Relaxed point defects in YCoSi (P4/nmm)

Each is one defect in a periodic cell, named by the atoms that it adds and removes. Nearby atoms may have rearranged, and its site needn't be the most stable one. Unless it was free, the lattice is the bulk crystal's, which may come from another functional.

One Y vacancy (Co16Si16Y15), relaxed in r2SCAN:
47
Lattice="0.0816 -8.0357 -6.5181 -8.0357 0.0816 -6.5181 16.2346 -16.2346 -13.0363" pbc="T T T"
Si 13.31 -23.241 -20.727
Si 9.229 -19.159 -20.727
Si 5.216 -19.136 -20.749
Co 13.265 -21.224 -19.551
Co 11.245 -19.204 -19.551
Co 15.329 -23.257 -19.485
Co 7.221 -19.154 -19.536
Co 5.198 -17.131 -19.536
Co 9.212 -17.14 -19.485
Si 7.206 -17.146 -18.311
Y 9.238 -19.201 -17.485
Y 13.252 -19.217 -17.477
Y 1.157 -15.077 -17.463
Y 5.15 -15.114 -17.485
Y 11.205 -17.171 -15.099
Y 3.139 -13.096 -15.062
Y 7.181 -13.147 -15.099
Si 5.158 -15.113 -14.209
Si 1.122 -11.077 -14.209
Si -2.901 -11.019 -14.239
Si 9.193 -15.159 -14.124
Co 11.218 -15.184 -13.03
Co 7.168 -15.134 -13.03
Co 5.152 -13.105 -13.018
Co 9.168 -13.134 -13.03
Co 3.13 -11.082 -13.018
Co -0.895 -11.032 -13.033
Co 1.101 -9.066 -13.03
Co -2.915 -9.012 -13.033
Si 11.178 -13.174 -11.826
Si 7.166 -13.132 -11.82
Si 3.103 -9.069 -11.82
Si -0.909 -9.027 -11.826
Y 5.134 -11.1 -10.955
Y 1.113 -11.035 -10.967
Y -2.917 -7.005 -10.967
Y 7.145 -9.09 -8.589
Y -4.994 -4.994 -8.589
Y 3.096 -9.062 -8.546
Y -0.945 -5.021 -8.546
Si 1.076 -7.042 -7.666
Co 3.057 -7.06 -6.448
Co 1.057 -5.06 -6.448
Si 3.062 -5.055 -5.275
Si -0.964 -5.002 -5.299
Si -5.002 -0.964 -5.299
Y -0.987 -0.987 -2.026

One Co vacancy (Co15Si16Y16, net moment 2.1 μB), relaxed in r2SCAN:
47
Lattice="0.0816 -8.0357 -6.5181 -8.0357 0.0816 -6.5181 16.2346 -16.2346 -13.0363" pbc="T T T"
Y 9.317 -23.192 -24.107
Si 13.278 -23.231 -20.763
Si 9.229 -19.187 -20.761
Si 5.221 -19.125 -20.761
Co 13.266 -21.232 -19.554
Co 7.225 -19.156 -19.554
Co 11.249 -19.211 -19.56
Co 9.177 -17.204 -19.554
Co 5.181 -17.112 -19.554
Co 15.287 -23.25 -19.549
Si 7.194 -17.152 -18.347
Y 9.234 -19.199 -17.498
Y 13.249 -19.233 -17.49
Y 1.171 -15.077 -17.465
Y 5.161 -15.118 -17.465
Y 11.222 -17.174 -15.126
Y 7.186 -13.13 -15.092
Y 3.144 -13.13 -15.002
Si -2.892 -11.037 -14.259
Si 1.108 -11.041 -14.259
Si 9.208 -15.162 -14.245
Si 5.208 -15.112 -14.201
Co 11.202 -15.179 -13.036
Co 7.198 -15.144 -13.031
Co 9.187 -13.165 -13.036
Co 5.192 -13.072 -13.036
Co 3.12 -11.066 -13.042
Co -0.892 -11.039 -13.036
Co -2.877 -9.054 -13.036
Co 1.102 -9.044 -13.036
Si 11.185 -13.185 -11.827
Si 7.174 -13.124 -11.829
Si 3.101 -9.056 -11.827
Si -0.894 -9.039 -11.814
Y -2.984 -7.003 -11.071
Y 5.134 -11.078 -10.98
Y 1.119 -11.043 -10.972
Y 7.139 -9.109 -8.582
Y -4.971 -4.985 -8.608
Y -0.969 -5.015 -8.582
Y 3.108 -9.029 -8.483
Si 1.043 -7.048 -7.683
Co 1.011 -4.988 -6.518
Si 3.071 -5.02 -5.353
Si -5.018 -0.986 -5.353
Si -0.972 -5.003 -5.296
Y -1.016 -0.994 -2.056

One Si vacancy (Co16Si15Y16), relaxed in r2SCAN:
47
Lattice="0.0816 -8.0357 -6.5181 -8.0357 0.0816 -6.5181 16.2346 -16.2346 -13.0363" pbc="T T T"
Y 9.275 -23.194 -24.088
Si 13.302 -23.232 -20.767
Si 9.237 -19.167 -20.767
Si 5.216 -19.136 -20.767
Co 7.22 -19.141 -19.561
Co 5.211 -17.132 -19.561
Si 7.209 -17.143 -18.376
Y 13.252 -19.217 -17.497
Y 9.233 -19.148 -17.485
Y 1.157 -15.077 -17.547
Y 5.204 -15.119 -17.485
Y 3.146 -13.089 -15.12
Y 11.197 -17.163 -15.037
Y 7.189 -13.154 -15.037
Si -2.901 -11.018 -14.262
Si 5.165 -15.122 -14.249
Si 1.113 -11.069 -14.249
Co 11.289 -15.177 -12.995
Co 7.097 -15.141 -12.995
Co 5.14 -13.104 -13.043
Co 9.175 -13.063 -12.995
Co -0.903 -11.054 -13.043
Co 3.131 -11.095 -13.043
Co 1.094 -9.137 -12.995
Co -2.937 -9.021 -13.043
Si 11.188 -13.164 -11.847
Si 7.16 -13.126 -11.842
Si 3.109 -9.074 -11.842
Si -0.919 -9.036 -11.847
Y 1.118 -11.088 -10.967
Y 5.134 -11.1 -10.977
Y -2.97 -6.999 -10.967
Y 3.108 -9.074 -8.602
Y -0.957 -5.009 -8.602
Y 7.174 -9.061 -8.499
Y -5.022 -5.022 -8.499
Si 1.076 -7.041 -7.756
Co 3.08 -7.066 -6.542
Co -0.928 -7.017 -6.542
Co -2.947 -4.981 -6.525
Co 1.051 -5.038 -6.542
Co -4.981 -2.947 -6.525
Co -7.017 -0.928 -6.542
Si 3.06 -5.057 -5.34
Si -0.952 -5.013 -5.333
Si -5.013 -0.952 -5.333
Y -0.994 -0.994 -2.084
